Relaxed structures from a DFT study of N at the (11-21)[1-100] symmetric tilt grain boundary in hcp Ru

They can include metastable forms and reference structures, such as a clean host or a free molecule. Learned potentials proposed many of the starting structures, and made any amorphous part.

A bicrystal and its third vector (NRu160), relaxed in r2SCAN:
161
Lattice="9.3673 0 -0.0089 -4.6836 8.9433 -0.0057 -0.0245 -0.0293 25.9505" pbc="T T T"
Ru 1.071 0.318 0.704
Ru 5.75 0.319 0.707
Ru -1.27 4.79 0.704
Ru 3.412 4.791 0.705
Ru 0.165 2.738 1.365
Ru 4.845 2.739 1.366
Ru -2.179 7.21 1.365
Ru 2.505 7.21 1.366
Ru 3.35 0.731 1.947
Ru 8.032 0.732 1.946
Ru 1.009 5.202 1.947
Ru 5.691 5.202 1.948
Ru 2.492 3.156 2.602
Ru 7.177 3.157 2.602
Ru 0.152 7.628 2.601
Ru 4.834 7.629 2.602
Ru 0.983 1.118 3.253
Ru 5.667 1.118 3.254
Ru -1.358 5.59 3.253
Ru 3.325 5.589 3.254
Ru 0.194 3.574 3.888
Ru 4.877 3.575 3.89
Ru -2.149 8.046 3.888
Ru 2.534 8.047 3.888
Ru 3.312 1.547 4.539
Ru 7.997 1.547 4.538
Ru 0.971 6.018 4.538
Ru 5.656 6.019 4.537
Ru 2.531 3.99 5.191
Ru 7.215 3.986 5.188
Ru 0.189 8.46 5.191
Ru 4.873 8.459 5.188
Ru 0.971 1.957 5.838
Ru 5.656 1.957 5.839
Ru -1.37 6.427 5.833
Ru 3.315 6.429 5.835
Ru 0.186 4.397 6.473
Ru 4.87 4.396 6.477
Ru -2.155 8.866 6.468
Ru 2.527 8.865 6.472
Ru 3.315 2.364 7.11
Ru 8 2.361 7.11
Ru 0.974 6.832 7.115
Ru 5.658 6.834 7.112
Ru 0.189 0.33 7.755
Ru 4.87 0.326 7.757
Ru -2.151 4.799 7.751
Ru 2.536 4.802 7.756
Ru 0.969 2.77 8.401
Ru 5.652 2.77 8.407
Ru -1.375 7.243 8.399
Ru 3.317 7.236 8.405
Ru 2.53 0.745 9.052
Ru 7.214 0.738 9.058
Ru 0.19 5.206 9.06
Ru 4.883 5.216 9.059
Ru -1.384 3.188 9.702
Ru 3.321 3.187 9.704
Ru -3.715 7.668 9.693
Ru 0.979 7.661 9.703
Ru 0.146 1.179 10.316
Ru 4.846 1.171 10.344
Ru -2.161 5.629 10.321
Ru 2.523 5.634 10.347
Ru 1.014 3.575 11.001
Ru 5.691 3.588 11.005
Ru -1.321 8.066 10.97
Ru 3.326 8.063 10.991
Ru 7.168 1.539 11.642
Ru 2.526 1.57 11.629
Ru 0.198 6.015 11.59
Ru 4.818 5.969 11.661
Ru -1.308 3.999 12.22
Ru 3.33 3.998 12.25
Ru 0.991 8.48 12.235
Ru -3.67 8.581 12.17
Ru 0.014 1.918 12.946
Ru 4.723 1.917 12.942
Ru -2.13 6.339 12.868
Ru 2.317 6.388 12.956
N 5.495 7.023 13.262
Ru 1.246 4.089 13.686
Ru 5.965 4.094 13.694
Ru -1.035 8.584 13.71
Ru 3.546 8.611 13.686
Ru 2.136 1.656 14.337
Ru 6.835 1.675 14.346
Ru -0.18 6.141 14.361
Ru 4.359 6.06 14.462
Ru -1.049 3.684 14.934
Ru 1.296 8.151 14.948
Ru 3.63 3.654 14.951
Ru -3.405 8.158 14.963
Ru -0.188 1.261 15.604
Ru 4.489 1.253 15.612
Ru -2.537 5.709 15.625
Ru 2.112 5.715 15.627
Ru 5.998 3.289 16.245
Ru -1.036 7.765 16.244
Ru 1.318 3.283 16.252
Ru 3.638 7.774 16.277
Ru 2.11 0.85 16.895
Ru 6.782 0.841 16.892
Ru -0.248 5.307 16.889
Ru 4.438 5.295 16.908
Ru -1.02 2.864 17.537
Ru 3.665 2.865 17.547
Ru -3.36 7.347 17.536
Ru 1.316 7.338 17.546
Ru -0.238 0.426 18.197
Ru 4.446 0.424 18.192
Ru -2.59 4.899 18.191
Ru 2.097 4.893 18.199
Ru 1.319 2.455 18.841
Ru 6.004 2.455 18.843
Ru -1.026 6.929 18.839
Ru 3.659 6.926 18.841
Ru 2.105 0.017 19.48
Ru 6.789 0.018 19.482
Ru -0.24 4.489 19.482
Ru 4.446 4.487 19.494
Ru -1.026 2.053 20.115
Ru 3.659 2.051 20.118
Ru -3.368 6.523 20.121
Ru 1.316 6.523 20.117
Ru 2.1 4.083 20.761
Ru 6.786 4.086 20.76
Ru -0.241 8.554 20.759
Ru 4.443 8.556 20.758
Ru 1.32 1.642 21.407
Ru 6.003 1.643 21.406
Ru -1.023 6.114 21.406
Ru 3.659 6.116 21.41
Ru -0.243 3.673 22.06
Ru 4.441 3.673 22.061
Ru -2.584 8.144 22.06
Ru 2.1 8.144 22.059
Ru 3.663 1.227 22.707
Ru 8.346 1.227 22.708
Ru 1.32 5.699 22.707
Ru 6.005 5.699 22.707
Ru 2.116 3.243 23.342
Ru 6.802 3.244 23.342
Ru -0.224 7.715 23.34
Ru 4.461 7.714 23.341
Ru 1.277 0.819 23.999
Ru 5.961 0.818 23.997
Ru -1.065 5.289 23.999
Ru 3.618 5.29 23.999
Ru -0.209 2.855 24.642
Ru 4.478 2.854 24.641
Ru -2.549 7.327 24.641
Ru 2.134 7.327 24.642
Ru 3.627 0.394 25.222
Ru 8.309 0.393 25.221
Ru 1.283 4.864 25.223
Ru 5.966 4.865 25.223
Ru 2.252 2.501 25.911
Ru 6.931 2.5 25.909
Ru -0.091 6.972 25.909
Ru 4.592 6.972 25.91
